Relaxed surfaces of CuBTe2 (I-42d)

Miller indices refer to the conventional cell with roughly a = 5.7 Å, c = 10.6 Å. A slab's termination, or an adsorbate's site, needn't be the most stable one. Unless it was free, the lattice is the bulk crystal's, which may come from another functional.

A (110) slab (6 B, 6 Cu and 12 Te atoms), relaxed in r2SCAN:
24
Lattice="6.7072 0 0 -1.9035 6.4314 0 0 0 24.571" pbc="T T F"
Te 2.714 5.702 6.736
Te -0.098 2.302 7.395
B 6.294 0.084 7.812
Cu 2.152 3.498 7.761
Cu 1.712 6.302 9.033
Te -0.808 5.54 9.11
B -0.924 3.248 9.309
Te 3.628 2.445 9.476
Te 0.252 2.509 11.169
B 2.469 3.142 11.34
Te 2.509 5.447 11.348
Cu -1.848 6.427 11.265
Te 3.461 2.232 13.223
B 1.518 6.358 13.231
Cu -0.896 3.212 13.306
Te -0.7 5.724 13.402
Te 2.676 5.661 15.095
B 0.027 0.033 15.262
Te 0.144 2.324 15.461
Cu 2.664 3.086 15.538
Cu 3.104 0.282 16.81
B 5.343 3.3 16.759
Te -1.05 5.518 17.176
Te 3.666 2.487 17.835

A (102) slab (12 B, 12 Cu and 24 Te atoms), relaxed in r2SCAN:
48
Lattice="5.6762 0 0 0 15.6328 0 0 0 24.285" pbc="T T F"
Te 4.318 2.311 6.822
Te 4.559 5.896 7.112
Te 3.9 13.662 7.139
Te 4.22 9.484 7.41
Cu 5.139 0.132 7.75
Cu 5.356 11.709 7.708
B 5.324 3.943 7.79
B 5.448 7.734 7.967
Cu 3.102 1.705 9.036
Cu 2.939 5.657 9.133
Te 1.309 3.717 9.246
Te 1.555 7.781 9.175
Te 1.661 11.613 9.195
B 2.936 13.548 9.164
B 2.86 9.699 9.274
Te 1.475 15.366 9.285
Te 4.301 13.616 11.041
Te 4.531 1.733 11.143
Cu 0.063 11.531 11.149
B 0.083 15.41 11.136
B 0.123 3.665 11.233
Te 4.367 5.473 11.242
Cu 0.051 7.602 11.21
Te 4.128 9.573 11.185
Te 1.529 3.763 13.043
Cu 2.889 1.634 13.075
B 2.962 5.571 13.052
Te 1.693 7.503 13.142
B 2.921 9.459 13.149
Cu 2.902 13.338 13.136
Te 1.29 15.295 13.1
Te 1.463 11.253 13.244
Te 4.147 5.519 15.039
Te 4.313 9.502 15
B 0.022 15.17 15.011
Te 4.393 1.454 15.11
B 0.098 11.321 15.121
Te 4.499 13.256 15.09
Cu 0.101 3.579 15.152
Cu 0.264 7.531 15.249
B 2.61 1.502 16.318
B 2.486 5.293 16.495
Cu 2.301 9.104 16.535
Cu 2.518 13.159 16.577
Te 1.382 15.385 16.875
Te 1.062 11.207 17.146
Te 1.721 3.339 17.173
Te 1.48 6.925 17.463

A (101) slab (6 B, 6 Cu and 12 Te atoms), relaxed in r2SCAN with the first 8 atoms held:
24
Lattice="5.6762 0 0 -2.8381 6.0771 0 0 0 28.5171" pbc="T T F"
Te 1.419 0.434 12.149
B 0 4.752 12.603
Te -1.223 2.901 13.231
B 0 1.05 13.858
Te 1.419 5.368 14.313
Cu 2.838 3.426 15.113
Te 1.223 1.576 15.74
Cu 0 5.802 16.368
Te 1.395 3.09 7.236
Te -1.245 5.573 8.049
B 2.515 1.493 8.262
B -0.036 3.806 8.855
Te 4.323 1.945 9.364
Cu -2.787 6.043 10.046
Te 1.207 4.26 10.72
Cu 2.814 2.394 11.355
Te -1.399 3.861 17.156
B -0.011 2.096 17.622
Te 4.452 0.228 18.245
B 2.898 4.474 18.875
Te 1.497 2.676 19.297
Cu 2.555 0.395 19.877
Cu -0.007 4 20.636
Te -2.103 5.08 20.99

A (211) slab (10 B, 10 Cu and 20 Te atoms), relaxed in r2SCAN with the first 15 atoms held:
40
Lattice="6.7072 0 0 -0.4984 10.4487 0 0 0 27.3685" pbc="T T F"
Cu 5.257 5.167 11.453
Te 2.897 5.959 11.933
Cu 4.305 1.427 12.071
Te 1.945 2.325 12.295
B 2.855 8.136 12.689
Te 0.661 8.829 12.827
B 1.903 4.396 13.306
Te 6.416 4.983 13.7
Cu 0.952 0.656 13.924
Te 5.299 1.448 14.403
Cu 6.209 7.365 14.541
Te 3.849 8.263 14.765
B 5.257 3.625 15.159
Te 3.063 4.318 15.298
B 3.807 10.334 15.777
Te 4.126 1.23 6.875
Cu 6.034 0.19 7.881
B 3.911 2.419 8.692
Te 1.913 3.478 8.692
Cu 3.707 0.389 9.313
Te 0.564 10.436 9.546
Te 6.094 6.925 9.616
Cu 1.427 5.607 9.967
B 0.845 2.185 10.244
Te 5.37 2.934 10.314
B 6.277 8.789 10.858
Te 4.085 9.446 11.239
Te 2.109 0.536 16.226
Cu 2.924 6.599 16.441
Te 0.529 7.305 16.878
B 0.211 9.437 16.99
Te 6.288 3.72 17.186
Cu 2.103 3.006 17.377
Te 4.922 10.069 17.755
B 6.084 5.714 18.258
Cu 4.965 2.025 18.412
Te 3.955 6.308 18.759
B 2.574 4.601 19.216
Te 2.955 2.547 19.745
Te 0.67 5.461 20.065
